Relaxed crystal structures

AsH3 (P213), relaxed in r2SCAN+D4:
{"group": "P2_13", "cell": {"a": 6.237}, "sites": [["As", "4a", 0.2641, 0.2641, 0.2641], ["H", "12b", 0.4916, 0.3274, 0.2064]]}

Si2AsH7 (Cmc21), relaxed in r2SCAN+D4:
{"group": "Cmc2_1", "cell": {"a": 8.432, "b": 8.799, "c": 7.806}, "sites": [["As", "4a", 0, 0.1103, 0.25], ["Si", "8b", 0.2039, 0.2935, 0.2471], ["H", "8b", 0.3592, 0.2148, 0.2477], ["H", "8b", 0.1955, 0.3992, 0.3953], ["H", "8b", 0.1877, 0.3822, 0.0863], ["H", "4a", 0, 0.0965, 0.4437]]}

C2H7As (Cmc21), relaxed in r2SCAN+D4:
{"group": "Cmc2_1", "cell": {"a": 7.532, "b": 8.351, "c": 7.092}, "sites": [["As", "4a", 0, 0.1768, 0.25], ["C", "8b", 0.1962, 0.3294, 0.2896], ["H", "8b", 0.3212, 0.2646, 0.3016], ["H", "8b", 0.1768, 0.4012, 0.416], ["H", "8b", 0.205, 0.4076, 0.167], ["H", "4a", 0, 0.1119, 0.4502]]}

C2H7As (P-1), relaxed in r2SCAN+D4:
{"group": "P-1", "cell": {"a": 6.206, "b": 7.011, "c": 4.843, "alpha": 91.05, "beta": 85.66, "gamma": 104.05}, "sites": [["As", "2i", 0.1551, 0.2513, 0.1162], ["C", "2i", 0.2527, 0.5075, 0.3001], ["C", "2i", 0.3544, 0.1173, 0.2893], ["H", "2i", 0.1405, 0.6, 0.26], ["H", "2i", 0.3074, 0.9612, 0.2408], ["H", "2i", 0.2553, 0.4889, 0.5223], ["H", "2i", 0.3446, 0.1376, 0.5127], ["H", "2i", 0.4199, 0.5785, 0.2147], ["H", "2i", 0.5244, 0.1782, 0.2043], ["H", "2i", -0.0453, 0.1753, 0.319]]}

AsHCl2 (P212121), relaxed in r2SCAN+D4:
{"group": "P2_12_12_1", "cell": {"a": 4.189, "b": 7.708, "c": 10.906}, "sites": [["As", "4a", -0.005, 0.122, 0.2927], ["H", "4a", 0.7426, 0.109, 0.1926], ["Cl", "4a", 0.7758, -0.0945, 0.3996], ["Cl", "4a", 0.738, 0.3428, 0.3819]]}
